Relaxed surfaces of ScReC2 (P63/mmc)

Miller indices refer to the conventional cell with roughly a = 3.1 Å, c = 10.5 Å. A slab's termination, or an adsorbate's site, needn't be the most stable one. Unless it was free, the lattice is the bulk crystal's, which may come from another functional.

A (10-12) slab (20 C, 10 Re and 10 Sc atoms), relaxed in r2SCAN:
40
Lattice="3.0317 0 0 0 11.9652 0 0 0 27.1751" pbc="T T F"
C 0 2.338 7.497
Re 0 0.939 8.643
C 1.516 11.374 8.592
Sc 1.516 3.604 8.683
Sc 0 9.792 8.78
C 1.516 7.882 8.983
Re 0 6.646 9.426
C 1.516 1.652 9.905
C 0 4.625 10.145
Re 1.516 11.67 10.908
C 0 10.193 11.049
Sc 0 2.581 11.218
Sc 1.516 8.575 11.235
C 0 6.843 11.402
Re 1.516 5.303 11.596
C 0 0.459 12.202
C 1.516 3.457 12.64
Re 0 10.526 13.206
C 1.516 9.037 13.443
Sc 1.516 1.374 13.588
Sc 0 7.356 13.588
C 1.516 5.675 13.732
Re 0 4.186 13.97
C 1.516 11.255 14.535
C 0 2.288 14.973
Re 1.516 9.41 15.579
C 0 7.869 15.773
Sc 1.516 6.137 15.94
Sc 0 0.167 15.957
C 0 4.52 16.126
Re 1.516 3.043 16.267
C 0 10.088 17.03
C 1.516 1.095 17.27
Re 0 8.066 17.749
C 1.516 6.831 18.193
Sc 0 4.92 18.395
Re 0 1.809 18.532
Sc 1.516 11.109 18.492
C 1.516 3.339 18.583
C 0 0.409 19.679

A (10-13) slab (40 C, 20 Re and 20 Sc atoms), relaxed in r2SCAN:
80
Lattice="6.0634 0 0 1.5158 13.3279 0 0 0 25.4898" pbc="T T F"
Sc 6.064 4.576 7.523
C 3.03 1.69 7.921
C 6.066 1.924 7.998
C 3.032 8.434 8.278
C 6.064 8.501 8.347
Re 1.485 7.177 8.541
Re 4.58 7.176 8.541
Sc 1.515 10.411 8.457
Sc 4.547 10.392 8.454
C 3.022 12.002 8.522
C 6.073 11.998 8.531
Re 3.028 0.145 8.843
Re 6.068 0.242 8.821
C 1.521 5.049 8.924
C 4.543 5.048 8.924
Sc 1.561 2.815 9.447
Sc 4.502 2.812 9.444
C 1.503 0.605 10.22
C 4.561 0.602 10.217
Re 3.033 5.446 10.408
Re 6.063 5.471 10.465
C 1.518 7.013 10.52
C 4.546 7.013 10.52
Sc 3.032 8.749 10.643
Sc 6.063 8.752 10.663
C 1.517 10.371 10.755
C 4.546 10.373 10.751
Re 3.027 11.849 10.853
Re 6.068 11.848 10.855
C 3.033 3.439 11.061
C 6.063 3.443 11.058
Sc 3.032 1.248 11.692
Sc 6.064 1.271 11.691
C 1.514 12.348 12.268
C 4.549 12.348 12.266
Re 1.513 3.921 12.538
Re 4.551 3.919 12.54
C 3.032 5.425 12.57
C 6.064 5.428 12.602
Sc 1.516 7.121 12.745
Sc 4.548 7.121 12.745
C 3.032 8.815 12.888
C 6.063 8.818 12.92
Re 4.544 10.324 12.95
Re 1.519 10.322 12.952
C 1.517 1.894 13.221
C 4.546 1.895 13.223
Sc 3.031 12.972 13.799
Sc 6.064 12.995 13.798
C 3.032 10.799 14.432
C 6.062 10.803 14.429
Re 3.027 2.394 14.635
Re 6.068 2.393 14.637
C 1.515 3.871 14.735
C 4.549 3.87 14.739
Sc 3.032 5.49 14.827
Sc 6.063 5.493 14.846
C 1.514 7.229 14.97
C 4.549 7.229 14.97
Re 3.032 8.772 15.024
Re 6.062 8.797 15.082
C 3.018 0.312 15.272
C 6.077 0.31 15.27
Sc 1.47 11.428 16.043
Sc 4.593 11.43 16.045
Re 4.551 0.77 16.647
C 1.511 9.194 16.566
C 4.552 9.195 16.566
Re 1.512 0.672 16.669
Re 1.547 7.066 16.949
Re 4.516 7.067 16.949
C 3.022 2.244 16.959
C 6.073 2.241 16.968
Sc 1.517 3.832 17.033
Sc 4.548 3.85 17.036
C 3.031 5.742 17.143
C 6.063 5.808 17.212
C 3.029 12.319 17.492
C 6.065 12.552 17.569
Sc 3.031 9.666 17.967

A (11-28) slab (44 C, 22 Re and 22 Sc atoms), relaxed in r2SCAN:
88
Lattice="5.251 0 0 0 16.2065 0 0 0 25.1029" pbc="T T F"
C 0.913 1.385 7.396
C 4.338 9.489 7.396
Sc 0.051 3.917 7.498
C 4.415 5.866 7.532
Sc 5.2 12.02 7.498
C 0.836 13.97 7.532
Re 3.652 7.803 7.816
Re 1.599 15.907 7.816
C 3.412 0.195 8.402
C 1.839 8.298 8.402
Sc 2.572 2.503 8.532
C 1.77 4.601 8.532
Sc 2.679 10.606 8.532
C 3.481 12.704 8.532
Re 0.903 6.52 8.69
Re 4.348 14.623 8.69
Sc 5.192 1.355 9.503
C 4.367 3.437 9.506
Re 3.483 5.371 9.513
Sc 0.059 9.459 9.503
C 0.884 11.54 9.506
Re 1.768 13.475 9.513
C 4.423 7.375 9.582
C 0.828 15.478 9.582
Re 0.88 4.209 10.536
C 1.746 6.166 10.522
Re 4.371 12.312 10.536
C 3.505 14.27 10.522
Sc 2.598 0.186 10.586
C 1.748 2.274 10.59
Sc 2.653 8.289 10.586
C 3.503 10.378 10.59
C 4.366 5.032 11.437
C 0.885 13.135 11.437
Re 3.501 3.081 11.521
Re 1.75 11.184 11.521
C 4.373 1.136 11.621
Sc 0.021 7.143 11.579
C 0.878 9.239 11.621
Sc 5.23 15.246 11.579
C 1.756 3.897 12.462
C 3.495 12 12.462
Re 0.879 1.947 12.551
Sc 2.626 5.998 12.551
C 3.495 8.099 12.641
Re 4.372 10.05 12.551
Sc 2.626 14.101 12.551
C 1.756 16.203 12.641
C 4.373 2.758 13.482
Sc 5.23 4.853 13.524
C 0.878 10.861 13.482
Sc 0.021 12.957 13.524
Re 3.501 0.813 13.582
Re 1.75 8.916 13.582
C 0.885 6.965 13.666
C 4.366 15.068 13.666
C 1.748 1.619 14.513
Sc 2.598 3.707 14.517
C 3.503 9.722 14.513
Sc 2.653 11.81 14.517
C 3.505 5.83 14.581
Re 4.371 7.787 14.567
C 1.746 13.933 14.581
Re 0.88 15.891 14.567
C 0.828 4.621 15.521
C 4.423 12.725 15.521
C 4.367 0.457 15.597
Sc 5.192 2.538 15.6
Re 1.768 6.625 15.59
C 0.884 8.56 15.597
Sc 0.059 10.641 15.6
Re 3.483 14.728 15.59
Re 4.348 5.476 16.413
Re 0.903 13.58 16.413
Sc 2.572 1.391 16.571
C 3.481 7.395 16.571
Sc 2.679 9.494 16.571
C 1.77 15.499 16.571
C 3.412 3.699 16.701
C 1.839 11.802 16.701
Re 1.599 4.193 17.287
Re 3.652 12.296 17.287
C 0.836 6.13 17.571
Sc 5.2 8.08 17.604
C 4.415 14.233 17.571
Sc 0.051 16.183 17.604
C 0.913 2.508 17.707
C 4.338 10.611 17.707

A (10-11) slab (40 C, 20 Re and 20 Sc atoms), relaxed in r2SCAN:
80
Lattice="3.0317 0 0 0 22.1347 0 0 0 27.6529" pbc="T T F"
Sc 0 5.283 7.529
Re 0 13.402 7.848
Re 1.516 2.469 7.894
C 0 1.05 8.158
C 1.516 12.029 8.171
C 1.516 6.421 8.589
Sc 1.516 21.618 8.59
Sc 0 10.415 8.656
C 0 18.227 8.75
C 1.516 14.507 8.754
C 0 3.484 8.903
C 0 19.762 8.989
C 1.516 8.807 9.176
Re 0 7.438 9.737
Sc 0 15.931 9.663
Re 1.516 18.62 9.95
Sc 1.516 4.641 10.073
Re 1.516 12.839 10.225
Re 0 1.78 10.263
C 1.516 0.373 10.729
C 0 11.422 10.728
C 1.516 16.896 11.134
C 0 5.809 11.247
Sc 0 20.918 11.244
Sc 1.516 9.8 11.257
C 0 13.867 11.281
C 1.516 2.778 11.41
C 0 8.203 11.781
C 1.516 19.329 11.857
Re 1.516 6.797 12.368
Sc 1.516 15.073 12.414
Re 0 17.882 12.371
Sc 0 3.974 12.622
Re 0 12.218 12.725
Re 1.516 1.155 12.771
C 1.516 10.809 13.291
C 0 21.88 13.292
C 0 16.246 13.705
C 1.516 5.169 13.805
Sc 0 9.199 13.826
C 1.516 13.228 13.848
Sc 1.516 20.266 13.826
C 0 2.152 13.947
C 1.516 7.589 14.362
C 0 18.652 14.361
Re 0 6.179 14.928
Re 1.516 17.242 14.882
Sc 0 14.424 15.031
Sc 1.516 3.325 15.239
Re 0 0.516 15.282
Re 1.516 11.6 15.285
C 1.516 21.204 15.796
C 0 10.194 15.872
C 1.516 15.62 16.242
C 0 4.531 16.372
Sc 1.516 8.598 16.396
C 0 12.589 16.406
Sc 0 19.615 16.408
C 1.516 1.502 16.519
C 0 6.975 16.925
C 1.516 18.025 16.924
Re 1.516 5.558 17.427
Re 0 16.617 17.39
Sc 1.516 13.757 17.58
Re 1.516 21.912 17.703
Re 0 10.959 17.916
Sc 0 2.466 17.99
C 1.516 9.591 18.477
C 0 14.914 18.75
C 0 20.771 18.664
C 0 0.171 18.903
C 1.516 3.891 18.899
Sc 0 7.982 18.997
C 1.516 11.976 19.064
Sc 1.516 18.914 19.063
C 1.516 6.368 19.482
C 0 17.348 19.495
Re 0 4.996 19.805
Re 1.516 15.928 19.758
Sc 0 13.115 20.124

A (20-23) slab (36 C, 18 Re and 18 Sc atoms), relaxed in r2SCAN with the first 27 atoms held:
72
Lattice="3.0317 0 0 1.5158 22.9 0 0 0 27.4145" pbc="T T F"
C 3.032 10.847 11.541
Sc 1.516 9.192 11.867
C 3.032 7.537 12.193
Re 1.516 0.417 12.381
C 3.032 13.187 12.398
Sc 3.032 3.242 12.483
Re 1.516 6.066 12.586
C 1.516 16.196 12.568
C 1.516 21.846 12.774
Sc 3.032 20.191 13.1
C 1.516 18.536 13.426
C 3.032 1.286 13.631
Re 3.032 11.415 13.613
Sc 1.516 14.24 13.716
C 1.516 4.295 13.801
Re 3.032 17.065 13.819
C 1.516 9.944 14.007
Sc 3.032 8.289 14.332
C 1.516 6.634 14.658
Re 1.516 22.414 14.846
Sc 1.516 2.339 14.949
C 1.516 12.284 14.864
C 3.032 15.293 15.034
Re 3.032 5.163 15.051
C 3.032 20.943 15.239
Sc 1.516 19.288 15.565
C 3.032 17.633 15.891
C 3.032 14.561 7.548
Re 1.516 2.073 7.613
C 3.032 0.676 7.819
Sc 3.032 21.972 8.116
C 1.516 20.206 8.49
Sc 1.516 15.932 8.608
C 3.032 3.03 8.676
Re 3.032 13.283 8.831
C 1.516 11.756 8.944
Re 3.032 19.009 9.061
Sc 3.032 10.207 9.316
C 1.516 8.317 9.68
Sc 1.516 4.153 9.881
Re 3.032 1.281 9.968
C 1.516 14.124 10.012
C 3.032 17.089 9.972
Re 3.032 7.135 10.252
C 3.032 22.736 10.299
Sc 1.516 21.136 10.654
C 3.032 19.433 10.994
C 1.516 2.194 11.146
Re 1.516 12.296 11.21
Sc 3.032 15.179 11.234
C 3.032 5.225 11.255
Re 1.516 17.924 11.347
Re 1.516 10.47 16.148
C 1.516 0.364 16.215
C 3.032 3.332 16.214
Sc 3.032 13.269 16.152
Re 1.516 16.177 16.213
C 3.032 9.06 16.561
Sc 1.516 7.311 16.887
Re 3.032 21.345 17.181
C 3.032 5.691 17.271
Re 1.516 4.176 17.399
C 3.032 11.333 17.421
C 1.516 14.341 17.382
Sc 3.032 1.506 17.578
C 1.516 20.152 17.748
Sc 3.032 18.254 18.115
C 1.516 16.693 18.486
Re 3.032 15.158 18.583
C 1.516 2.886 18.677
Sc 1.516 12.471 18.701
C 3.032 13.871 19.851

A (10-14) slab (24 C, 12 Re and 12 Sc atoms), relaxed in r2SCAN:
48
Lattice="3.0317 0 0 0 15.0295 0 0 0 25.543" pbc="T T F"
C 1.516 5.949 7.649
Re 0 4.646 7.742
C 0 2.587 7.761
Sc 0 7.88 8.049
Sc 0 0.486 8.058
C 0 12.677 8.221
C 1.516 9.447 8.342
Re 0 10.928 8.84
Re 1.516 2.748 9.362
C 1.516 0.633 9.617
C 0 4.273 9.675
Sc 1.516 13.362 9.855
Sc 1.516 5.943 10.009
C 0 7.534 10.328
C 1.516 11.114 10.271
Re 1.516 8.98 10.621
Re 0 0.864 11.158
C 1.516 2.367 11.44
C 0 13.792 11.521
Sc 0 11.54 11.835
Sc 0 4.036 11.856
C 0 9.267 12.099
C 1.516 5.684 12.263
Re 0 7.174 12.506
Re 1.516 14.065 13.037
C 0 0.525 13.28
C 1.516 11.971 13.444
Sc 1.516 2.173 13.687
Sc 1.516 9.698 13.708
C 1.516 7.446 14.022
C 0 3.842 14.103
Re 1.516 5.345 14.385
Re 0 12.258 14.922
C 1.516 13.704 15.215
C 0 10.125 15.272
Sc 0 0.266 15.534
Sc 0 7.877 15.688
C 1.516 1.936 15.868
C 0 5.576 15.926
Re 0 3.461 16.181
Re 1.516 10.311 16.703
C 0 11.791 17.201
C 1.516 8.562 17.322
Sc 1.516 5.723 17.485
Sc 1.516 13.358 17.494
Re 1.516 1.563 17.801
C 1.516 3.622 17.782
C 0 0.26 17.894
